Relaxed structures from a DFT study of Mn at the Σ3 (112)[1-10] symmetric tilt grain boundary in fcc Ir

They can include metastable forms and reference structures, such as a clean host or a free molecule. Learned potentials proposed many of the starting structures, and made any amorphous part.

A slab (127 Ir and 1 Mn atoms, net moment 3.1 μB), relaxed in r2SCAN with the first 16 atoms held:
128
Lattice="5.4376 6.6597 0 -5.4376 6.6597 0 0 0 37.24" pbc="T T F"
Ir -2.042 2.775 17.245
Ir 0.677 2.776 17.245
Ir -2.042 9.435 17.245
Ir 0.677 9.435 17.245
Ir -3.402 4.942 18.081
Ir -0.683 4.942 18.081
Ir 2.036 4.942 18.081
Ir -0.683 11.602 18.081
Ir -0.683 1.612 19.157
Ir -3.402 8.273 19.157
Ir -0.683 8.272 19.157
Ir 2.036 8.272 19.157
Ir -4.761 6.105 19.993
Ir -2.042 6.105 19.993
Ir 0.677 6.106 19.993
Ir 3.396 6.105 19.993
Ir -2.045 5.099 6.495
Ir 0.674 5.099 6.495
Ir 3.393 5.099 6.495
Ir 0.674 11.759 6.495
Ir -3.404 7.23 7.211
Ir -0.685 7.23 7.211
Ir 2.033 7.229 7.211
Ir 4.752 7.229 7.211
Ir -2.045 2.769 7.837
Ir 0.674 2.769 7.836
Ir -2.045 9.429 7.837
Ir 0.674 9.429 7.836
Ir -3.405 4.985 8.716
Ir -0.686 4.985 8.716
Ir 2.032 4.985 8.716
Ir -0.686 11.645 8.716
Ir -4.764 7.243 9.529
Ir -2.045 7.243 9.529
Ir 0.674 7.243 9.529
Ir 3.392 7.243 9.529
Ir -0.685 2.787 10.232
Ir 2.033 2.788 10.232
Ir -0.685 9.447 10.232
Ir 2.033 9.447 10.232
Ir -2.044 4.993 11.042
Ir 0.675 4.993 11.042
Ir 3.394 4.993 11.042
Ir 0.675 11.652 11.042
Ir -3.403 7.212 11.854
Ir -0.684 7.212 11.854
Ir 2.035 7.212 11.854
Ir 4.753 7.212 11.854
Ir -2.043 2.788 12.585
Ir 0.676 2.788 12.585
Ir -2.043 9.448 12.585
Ir 0.676 9.448 12.585
Ir -3.404 5.007 13.409
Ir -0.685 5.007 13.409
Ir 2.034 5.007 13.409
Ir -0.685 11.667 13.409
Ir -4.761 7.216 14.216
Ir -2.042 7.215 14.217
Ir 0.677 7.216 14.216
Ir 3.395 7.215 14.217
Ir -0.683 2.772 14.918
Ir 2.035 2.772 14.918
Ir -0.683 9.431 14.918
Ir 2.036 9.431 14.918
Ir -2.042 5.003 15.783
Ir 0.677 5.004 15.781
Ir 3.396 5.003 15.781
Ir 0.677 11.663 15.782
Ir -3.402 7.197 16.608
Ir -0.683 7.197 16.609
Ir 2.036 7.196 16.61
Ir 4.755 7.196 16.61
Ir -0.682 3.868 20.639
Ir 2.037 3.866 20.625
Ir -0.684 10.526 20.625
Ir 2.035 10.527 20.64
Ir 0.677 1.671 21.455
Ir -2.042 8.336 21.458
Ir 0.677 8.331 21.455
Ir 3.396 8.331 21.459
Ir -3.404 6.103 22.318
Ir -0.682 6.103 22.317
Ir 2.036 6.1 22.322
Ir 4.754 6.1 22.322
Ir -2.043 3.89 23.025
Ir 0.671 3.886 23.013
Ir -2.042 10.545 23.026
Ir 0.681 10.545 23.014
Ir -0.684 1.676 23.831
Ir -3.401 8.338 23.826
Ir -0.688 8.338 23.826
Ir 2.033 8.335 23.831
Ir -2.042 6.111 24.646
Ir -4.763 6.12 24.657
Ir 0.677 6.121 24.657
Ir 3.394 6.105 24.665
Ir -0.684 3.884 25.383
Ir 2.03 3.879 25.386
Ir -0.68 10.538 25.386
Ir 2.034 10.544 25.384
Ir 0.685 1.677 26.191
Ir -2.044 8.331 26.19
Ir 0.665 8.337 26.192
Ir 3.394 8.32 26.195
Ir -3.403 6.123 27.001
Ir -0.685 6.123 27.001
Ir 2.038 6.109 27.01
Ir 4.748 6.108 27.011
Ir -2.044 3.913 27.704
Ir 0.67 3.922 27.714
Mn -2.044 10.559 27.714
Ir 0.678 10.582 27.714
Ir -0.686 1.655 28.519
Ir -3.402 8.329 28.509
Ir -0.689 8.329 28.509
Ir 2.033 8.315 28.52
Ir -4.77 6.096 29.386
Ir -2.043 6.096 29.388
Ir 0.683 6.096 29.387
Ir 3.395 6.09 29.409
Ir -0.69 3.898 30.024
Ir 2.054 3.908 29.999
Ir -0.705 10.568 30
Ir 2.038 10.557 30.025
Ir 0.683 1.771 30.735
Ir -2.044 8.428 30.726
Ir 0.667 8.43 30.735
Ir 3.394 8.442 30.734

A slab (127 Ir and 1 Mn atoms, net moment 3.4 μB), relaxed in r2SCAN with the first 16 atoms held:
128
Lattice="5.4376 6.6597 0 -5.4376 6.6597 0 0 0 37.24" pbc="T T F"
Ir -2.042 2.775 17.245
Ir 0.677 2.776 17.245
Ir -2.042 9.435 17.245
Ir 0.677 9.435 17.245
Ir -3.402 4.942 18.081
Ir -0.683 4.942 18.081
Ir 2.036 4.942 18.081
Ir -0.683 11.602 18.081
Ir -0.683 1.612 19.157
Ir -3.402 8.273 19.157
Ir -0.683 8.272 19.157
Ir 2.036 8.272 19.157
Ir -4.761 6.105 19.993
Ir -2.042 6.105 19.993
Ir 0.677 6.106 19.993
Ir 3.396 6.105 19.993
Ir -2.044 5.097 6.495
Ir 0.674 5.097 6.495
Ir 3.393 5.097 6.495
Ir 0.674 11.757 6.495
Ir -3.404 7.228 7.211
Ir -0.685 7.228 7.211
Ir 2.034 7.228 7.211
Ir 4.752 7.228 7.211
Ir -2.045 2.767 7.836
Ir 0.674 2.767 7.836
Ir -2.045 9.427 7.836
Ir 0.674 9.427 7.836
Ir -3.405 4.984 8.716
Ir -0.686 4.984 8.716
Ir 2.033 4.984 8.716
Ir -0.686 11.643 8.716
Ir -4.764 7.241 9.528
Ir -2.045 7.241 9.528
Ir 0.674 7.241 9.528
Ir 3.392 7.241 9.528
Ir -0.685 2.786 10.232
Ir 2.034 2.786 10.232
Ir -0.685 9.446 10.232
Ir 2.034 9.446 10.232
Ir -2.044 4.991 11.042
Ir 0.675 4.991 11.042
Ir 3.394 4.991 11.042
Ir 0.675 11.651 11.042
Ir -3.403 7.211 11.854
Ir -0.684 7.211 11.854
Ir 2.035 7.21 11.854
Ir 4.753 7.21 11.854
Ir -2.043 2.787 12.585
Ir 0.676 2.787 12.585
Ir -2.043 9.447 12.585
Ir 0.676 9.447 12.585
Ir -3.404 5.006 13.409
Ir -0.685 5.006 13.409
Ir 2.034 5.006 13.409
Ir -0.685 11.666 13.409
Ir -4.761 7.215 14.216
Ir -2.042 7.215 14.217
Ir 0.677 7.215 14.216
Ir 3.395 7.215 14.217
Ir -0.683 2.771 14.917
Ir 2.035 2.771 14.917
Ir -0.683 9.431 14.917
Ir 2.035 9.431 14.917
Ir -2.042 5.003 15.782
Ir 0.677 5.003 15.782
Ir 3.396 5.003 15.782
Ir 0.677 11.662 15.782
Ir -3.402 7.197 16.61
Ir -0.683 7.196 16.61
Ir 2.036 7.197 16.609
Ir 4.755 7.197 16.609
Ir -0.682 3.867 20.629
Ir 2.037 3.867 20.628
Ir -0.684 10.527 20.628
Ir 2.036 10.526 20.629
Ir 0.677 1.672 21.456
Ir -2.042 8.333 21.456
Ir 0.678 8.332 21.456
Ir 3.396 8.334 21.463
Ir -3.401 6.101 22.32
Ir -0.684 6.102 22.32
Ir 2.037 6.102 22.32
Ir 4.753 6.102 22.32
Ir -2.042 3.885 23.02
Ir 0.677 3.887 23.019
Ir -2.042 10.543 23.019
Ir 0.676 10.546 23.019
Ir -0.68 1.675 23.837
Ir -3.399 8.337 23.83
Ir -0.689 8.337 23.83
Ir 2.029 8.335 23.837
Ir -4.762 6.116 24.65
Ir -2.043 6.12 24.655
Ir 0.676 6.115 24.651
Ir 3.395 6.117 24.654
Ir -0.682 3.885 25.378
Ir 2.037 3.88 25.386
Ir -0.686 10.54 25.386
Ir 2.032 10.544 25.378
Ir 0.67 1.662 26.182
Ir -2.043 8.327 26.201
Ir 0.68 8.322 26.182
Ir 3.394 8.326 26.207
Ir -3.403 6.121 27.005
Ir -0.687 6.12 27.004
Ir 2.033 6.119 27.005
Ir 4.754 6.119 27.005
Ir -2.045 3.904 27.696
Ir 0.677 3.91 27.705
Ir -2.045 10.559 27.736
Ir 0.671 10.57 27.705
Ir -0.672 1.669 28.51
Ir 2.019 8.329 28.511
Ir -3.387 8.31 28.555
Ir -0.701 8.31 28.552
Ir -4.751 6.121 29.397
Ir -2.044 6.093 29.366
Ir 0.664 6.121 29.395
Ir 3.393 6.097 29.41
Ir -0.673 3.917 30.018
Ir 2.032 3.915 30.019
Ir -0.683 10.574 30.018
Ir 2.023 10.577 30.018
Ir 0.607 1.776 30.743
Ir 0.741 8.437 30.743
Ir 3.393 8.449 30.738
Mn -2.043 8.348 30.873

A slab (128 Ir and 1 Mn atoms, net moment 3.8 μB), relaxed in r2SCAN with the first 16 atoms held:
129
Lattice="5.4376 6.6597 0 -5.4376 6.6597 0 0 0 37.24" pbc="T T F"
Ir -2.042 2.775 17.245
Ir 0.677 2.776 17.245
Ir -2.042 9.435 17.245
Ir 0.677 9.435 17.245
Ir -3.402 4.942 18.081
Ir -0.683 4.942 18.081
Ir 2.036 4.942 18.081
Ir -0.683 11.602 18.081
Ir -0.683 1.612 19.157
Ir -3.402 8.273 19.157
Ir -0.683 8.272 19.157
Ir 2.036 8.272 19.157
Ir -4.761 6.105 19.993
Ir -2.042 6.105 19.993
Ir 0.677 6.106 19.993
Ir 3.396 6.105 19.993
Mn 2.031 2.899 5.662
Ir -2.047 5.095 6.489
Ir 0.675 5.075 6.478
Ir 3.39 5.074 6.478
Ir 0.675 11.755 6.489
Ir -3.404 7.234 7.139
Ir -0.68 7.228 7.195
Ir 2.033 7.219 7.197
Ir 4.746 7.227 7.194
Ir -2.053 2.768 7.84
Ir 0.642 2.773 7.846
Ir -2.014 9.433 7.847
Ir 0.681 9.428 7.839
Ir -3.406 4.975 8.723
Ir -0.693 4.985 8.711
Ir 2.032 4.987 8.719
Ir -0.68 11.645 8.712
Ir -4.76 7.243 9.507
Ir -2.051 7.243 9.508
Ir 0.667 7.237 9.516
Ir 3.397 7.237 9.516
Ir -0.692 2.785 10.242
Ir 2.033 2.784 10.235
Ir -0.679 9.445 10.243
Ir 2.033 9.436 10.24
Ir -2.046 4.99 11.048
Ir 0.674 4.991 11.04
Ir 3.394 4.991 11.04
Ir 0.676 11.65 11.048
Ir -3.404 7.212 11.843
Ir 2.034 7.212 11.846
Ir 4.754 7.209 11.85
Ir -0.686 7.209 11.85
Ir -2.047 2.784 12.593
Ir 0.674 2.787 12.585
Ir -2.041 9.447 12.586
Ir 0.679 9.445 12.593
Ir -3.404 5.007 13.406
Ir -0.685 5.004 13.408
Ir 2.034 5.005 13.407
Ir -0.685 11.664 13.408
Ir -4.761 7.214 14.212
Ir -2.043 7.214 14.211
Ir 0.675 7.213 14.211
Ir 3.396 7.213 14.211
Ir -0.682 2.77 14.919
Ir 2.035 2.769 14.918
Ir -0.685 9.43 14.919
Ir 2.035 9.429 14.92
Ir -2.043 5.003 15.782
Ir 0.677 5.003 15.781
Ir 3.396 5.002 15.781
Ir 0.678 11.663 15.782
Ir -3.402 7.197 16.607
Ir -0.683 7.197 16.605
Ir 2.036 7.197 16.606
Ir 4.755 7.197 16.605
Ir -0.683 3.867 20.628
Ir 2.036 3.867 20.629
Ir -0.683 10.527 20.629
Ir 2.036 10.527 20.628
Ir 0.677 1.673 21.456
Ir -2.042 8.333 21.456
Ir 0.677 8.333 21.456
Ir 3.396 8.333 21.456
Ir -3.402 6.102 22.32
Ir -0.683 6.102 22.32
Ir 2.035 6.102 22.32
Ir 4.754 6.102 22.32
Ir -2.042 3.886 23.022
Ir 0.676 3.886 23.021
Ir -2.042 10.545 23.022
Ir 0.676 10.545 23.022
Ir -0.685 1.677 23.828
Ir -3.404 8.337 23.828
Ir -0.685 8.337 23.828
Ir 2.034 8.337 23.829
Ir -4.762 6.118 24.653
Ir -2.043 6.118 24.653
Ir 0.676 6.118 24.653
Ir 3.395 6.118 24.653
Ir -0.684 3.882 25.384
Ir 2.034 3.882 25.384
Ir -0.684 10.542 25.384
Ir 2.034 10.542 25.384
Ir 0.675 1.663 26.196
Ir -2.044 8.322 26.196
Ir 0.675 8.322 26.196
Ir 3.394 8.322 26.196
Ir -3.404 6.117 27.006
Ir -0.685 6.117 27.006
Ir 2.034 6.117 27.006
Ir 4.752 6.117 27.006
Ir -2.045 3.913 27.709
Ir 0.674 3.913 27.709
Ir -2.045 10.572 27.709
Ir 0.674 10.573 27.709
Ir -0.686 1.655 28.522
Ir -3.405 8.315 28.522
Ir -0.686 8.315 28.522
Ir 2.033 8.315 28.522
Ir -4.763 6.099 29.402
Ir -2.045 6.099 29.402
Ir 0.674 6.099 29.402
Ir 3.393 6.099 29.402
Ir -0.685 3.9 30.027
Ir 2.034 3.9 30.027
Ir -0.685 10.559 30.027
Ir 2.034 10.559 30.027
Ir 0.674 1.769 30.743
Ir -2.045 8.429 30.743
Ir 0.674 8.429 30.743
Ir 3.393 8.429 30.743
